Relaxed surfaces of In3Se4 (R-3m)

Miller indices refer to the conventional cell with roughly a = 4.0 Å, c = 38.0 Å. A slab's termination, or an adsorbate's site, needn't be the most stable one. Unless it was free, the lattice is the bulk crystal's, which may come from another functional.

A (0001) slab (3 In and 4 Se atoms), relaxed in PBEsol:
7
Lattice="3.9863 0 0 -1.9932 3.4522 0 0 0 24.0514" pbc="T T F"
Se 0 0 7.169
In 0 2.301 8.479
Se 1.993 1.151 10.393
In 0 0 12.026
Se 0 2.301 13.658
In 1.993 1.151 15.572
Se 0 0 16.882

A (10-11) slab (24 In and 32 Se atoms), relaxed in PBEsol:
56
Lattice="7.9726 0 0 -1.9932 12.7213 0 0 0 28.0924" pbc="T T F"
In 5.894 12.214 6.999
Se 5.442 9.004 7.123
Se 1.455 8.427 7.191
Se 2.04 1.739 8.212
Se 6.062 1.706 8.235
In -0.5 8.939 8.708
In 3.412 9.027 8.694
In 0.055 3.304 9.274
In 4.013 3.32 9.282
Se 2.108 11.303 9.776
Se 6.13 11.354 9.805
Se 2.021 5.021 10.001
Se 6.017 5.003 9.955
In 2.068 0.327 10.542
In 6.031 0.279 10.555
Se -0.125 8.129 11.142
Se 3.896 8.134 11.091
Se 0.064 2.038 11.675
Se 4.061 2.009 11.658
In 1.918 9.685 12.025
In 5.883 9.66 12.107
In 2.007 4.091 12.533
In 6.022 4.091 12.512
Se -0.001 11.62 13.098
Se 4.01 11.625 13.106
Se 0.029 5.465 13.626
Se 4.025 5.476 13.559
In 0.008 0.634 14.043
In 3.979 0.615 14.05
Se 1.965 8.505 14.466
Se 5.941 8.494 14.533
Se 1.994 2.35 14.995
Se 5.955 2.345 14.987
In -0.014 9.879 15.56
In 3.943 9.879 15.581
In 4.082 4.311 15.986
In 0.075 4.285 16.067
Se 1.93 11.932 16.417
Se 5.904 11.961 16.435
Se 2.118 5.841 16.951
Se 6.069 5.836 17.001
In 5.928 0.97 17.538
In 1.919 0.922 17.551
Se -0.028 8.949 18.091
Se 3.949 8.968 18.137
Se 3.835 2.616 18.287
Se -0.115 2.668 18.316
In 1.938 10.666 18.818
In 5.953 10.65 18.81
In 6.553 4.943 19.398
In 2.494 5.031 19.384
Se -0.047 12.232 19.88
Se 3.903 12.264 19.857
Se 0.538 5.543 20.901
Se 4.524 4.967 20.969
In 4.072 1.756 21.093

A (10-14) slab (24 In and 32 Se atoms), relaxed in PBEsol:
56
Lattice="7.9726 0 0 0 13.4794 0 0 0 27.3189" pbc="T T F"
In 0 13.005 7.156
Se 1.981 1.925 7.749
Se 5.992 1.925 7.749
Se 0 9.859 8.1
In 0 3.72 8.375
In 3.986 3.754 8.375
Se 3.986 9.13 8.364
Se 1.983 5.555 8.618
Se 5.99 5.555 8.618
In 2.056 10.195 9.611
In 5.917 10.195 9.611
Se 3.986 12.698 10.029
Se 0 12.856 10.093
In 2.027 1.12 10.35
In 5.946 1.12 10.35
Se 0 3.114 11.01
Se 3.986 3.072 11
In 1.969 5.299 11.302
In 6.004 5.299 11.302
Se 3.986 6.9 11.943
Se 0 6.931 11.991
Se 1.971 10.075 12.186
Se 6.002 10.075 12.186
In 3.986 11.8 12.649
In 0 11.816 12.73
Se 1.996 0.444 13.192
Se 5.977 0.444 13.192
In 0 2.353 13.644
In 3.986 2.362 13.675
Se 1.99 4.271 14.127
Se 5.982 4.271 14.127
In 3.986 6.379 14.588
In 0 6.395 14.669
Se 2.015 8.12 15.133
Se 5.957 8.12 15.133
Se 3.986 11.264 15.327
Se 0 11.295 15.376
In 2.017 12.896 16.016
In 5.955 12.896 16.016
Se 0 1.644 16.319
Se 3.986 1.602 16.309
In 1.96 3.596 16.969
In 6.013 3.596 16.969
Se 3.986 5.339 17.226
Se 0 5.497 17.29
In 1.93 8 17.708
In 6.042 8 17.708
Se 2.004 12.64 18.701
Se 5.969 12.64 18.701
In 0 0.962 18.944
In 3.986 0.996 18.944
Se 0 9.065 18.955
Se 3.986 8.336 19.219
Se 2.006 2.791 19.57
Se 5.967 2.791 19.57
In 3.986 5.19 20.163

A (11-23) slab (27 In and 36 Se atoms), relaxed in PBEsol:
63
Lattice="6.9045 0 0 -1.1507 12.8249 0 0 0 31.6008" pbc="T T F"
Se 2.507 8.022 6.695
In 2.371 11.772 7.633
In 4.663 8.536 7.845
Se -0.227 10.217 7.77
Se 3.19 3.484 8.115
Se 5.932 0.831 8.317
In 1.109 2.339 8.914
In 1.239 8.152 8.998
Se 5.894 6.684 9.155
Se 3.458 10.048 9.83
In 5.746 11.648 9.878
In 4.503 2.414 10.104
Se 2.355 0.249 10.212
Se -0.125 3.661 10.775
Se 2.331 6.617 10.933
In 4.677 7.79 11.326
Se -0.027 9.677 11.717
In 2.296 11.275 12.024
Se 5.801 0.026 12.243
In 1.074 1.926 12.453
Se 3.421 3.155 12.466
Se 5.762 6.135 13.07
In 1.15 7.488 13.192
Se 3.496 9.333 13.639
In 5.755 10.96 13.863
Se 1.111 12.591 14.158
In 4.613 1.653 14.35
Se -0.003 2.976 14.63
Se 2.279 5.877 15.016
In 4.603 7.14 15.229
Se 0.006 9.06 15.545
In 2.301 10.657 15.8
Se 4.597 12.254 16.056
In 1.151 1.349 16.372
Se 3.475 2.611 16.585
Se 5.757 5.512 16.971
In 1.141 6.835 17.25
Se 3.492 8.723 17.443
In 5.753 10.353 17.738
Se 1.107 11.981 17.961
In 4.604 1 18.409
Se -0.008 2.353 18.531
Se 2.333 5.333 19.135
In 4.68 6.562 19.148
Se -0.048 8.462 19.358
In 2.307 10.038 19.577
Se 4.63 11.636 19.883
In 1.077 0.698 20.275
Se 3.422 1.871 20.668
Se 5.878 4.827 20.826
Se 3.399 8.239 21.389
In 1.251 6.074 21.497
In 5.762 9.666 21.722
Se 1.145 11.266 21.771
Se -0.14 1.804 22.445
In 4.515 0.336 22.603
In 4.645 6.149 22.687
Se -0.178 7.658 23.284
Se 2.564 5.005 23.486
Se 4.83 11.096 23.831
In -0.06 12.778 23.755
In 2.232 9.541 23.968
Se 3.247 0.466 24.906

A (11-20) slab (18 In and 24 Se atoms), relaxed in PBEsol:
42
Lattice="6.9045 0 0 2.3015 12.6691 0 0 0 24.3058" pbc="T T F"
Se 6.672 4.295 6.675
Se 2.534 8.374 6.675
In 0 0 6.915
Se 2.542 1.79 7.172
Se 6.664 10.879 7.172
In 4.568 3.409 7.694
In 4.638 9.26 7.694
In 1.083 3.531 8.805
In 8.123 9.138 8.805
In 3.452 0 8.978
Se 5.775 1.487 9.269
Se 3.302 4.942 9.349
Se 5.904 7.727 9.349
Se 3.431 11.182 9.269
Se 6.846 4.736 10.959
Se 2.36 7.933 10.959
Se 2.283 1.619 11.124
Se 6.923 11.05 11.124
In 0 0 11.34
In 4.527 3.501 11.299
In 4.679 9.168 11.299
In 3.452 0 12.966
In 1.075 3.501 13.007
In 8.131 9.168 13.007
Se 5.735 1.619 13.182
Se 3.471 11.05 13.182
Se 3.393 4.736 13.346
Se 5.813 7.933 13.346
Se 2.323 1.487 15.037
Se 6.754 4.942 14.957
Se 2.451 7.727 14.957
Se 6.883 11.182 15.037
In 0 0 15.328
In 4.535 3.531 15.501
In 4.671 9.138 15.501
In 1.116 3.409 16.611
In 8.09 9.26 16.611
Se 5.994 1.79 17.134
Se 3.212 10.879 17.134
In 3.452 0 17.391
Se 3.22 4.295 17.631
Se 5.986 8.374 17.631

A (10-17) slab (24 In and 32 Se atoms), relaxed in PBEsol with the first 14 atoms held:
56
Lattice="7.9726 0 0 -1.9932 15.0131 0 0 0 25.993" pbc="T T F"
Se 0 12.768 12.689
Se 3.986 12.768 12.689
Se 1.993 1.708 12.902
Se 5.979 1.708 12.902
In 0 3.705 12.996
In 3.986 3.705 12.996
In 0 7.926 13.04
In 3.986 7.926 13.04
In 1.993 14.496 12.953
In 5.979 14.496 12.953
Se 1.993 5.701 13.091
Se 5.979 5.701 13.091
Se 1.993 9.654 13.304
Se 5.979 9.654 13.304
In 6.031 14.561 7.202
Se 1.903 2.046 7.318
Se 5.92 2.062 7.291
Se 1.959 5.766 7.414
Se 5.958 5.794 7.427
In 3.957 3.967 7.541
In -0.052 3.941 7.552
Se -1.552 11.722 8.761
Se 2.404 11.188 9.122
In 1.94 1.797 10.027
In 5.888 1.844 10.003
Se 7.801 0.007 10.102
In 1.983 6.107 10.098
In 5.994 6.108 10.106
In 4.362 12.424 10.136
In 0.477 12.494 10.134
Se 1.864 14.944 10.137
Se 3.905 3.853 10.247
Se -0.075 3.887 10.26
Se 3.992 7.826 10.361
Se 0 7.856 10.365
Se 1.993 14.566 15.628
Se 5.974 14.596 15.632
Se 4.062 3.522 15.733
Se 0.082 3.556 15.746
In 2.003 1.302 15.895
In 5.965 1.302 15.887
Se 4.158 7.402 15.891
Se 0.129 7.478 15.856
In 1.516 9.928 15.859
In 5.604 9.999 15.857
In 2.046 5.612 15.966
In 6.071 5.565 15.99
Se -0.41 11.234 16.871
Se 3.545 10.7 17.232
In 4.039 3.468 18.441
In 0.03 3.442 18.452
Se 2.028 1.643 18.579
Se 6.001 1.615 18.566
Se 6.038 5.347 18.702
Se 2.083 5.363 18.675
In 3.935 7.861 18.791

A (10-11) slab (12 In and 16 Se atoms), relaxed in PBEsol with the first 10 atoms held:
28
Lattice="3.9863 0 0 -1.9932 12.7213 0 0 0 27.6531" pbc="T T F"
Se 0 2.044 11.606
In 1.993 9.613 12.074
In 1.993 4.045 12.58
Se 0 11.614 13.048
Se 0 5.46 13.607
In 0 0.625 14.046
Se 1.993 8.51 14.485
Se 1.993 2.356 15.044
In 0 9.925 15.512
In 0 4.358 16.018
Se 1.993 8.979 7.025
In 1.993 12.299 6.963
Se 1.993 1.749 8.144
In 0 9.231 8.644
In 0 3.369 9.266
Se 1.993 11.375 9.725
Se 1.993 5.021 9.989
In 1.993 0.341 10.558
Se 0 8.152 11
Se 1.993 11.99 16.386
Se 1.993 5.95 16.853
In 1.993 1.078 17.654
Se 0 8.973 18.017
Se 0 2.776 18.256
In 1.993 10.694 18.766
In 1.993 5.443 19.37
Se 0 12.235 19.81
Se 0 5.735 20.876
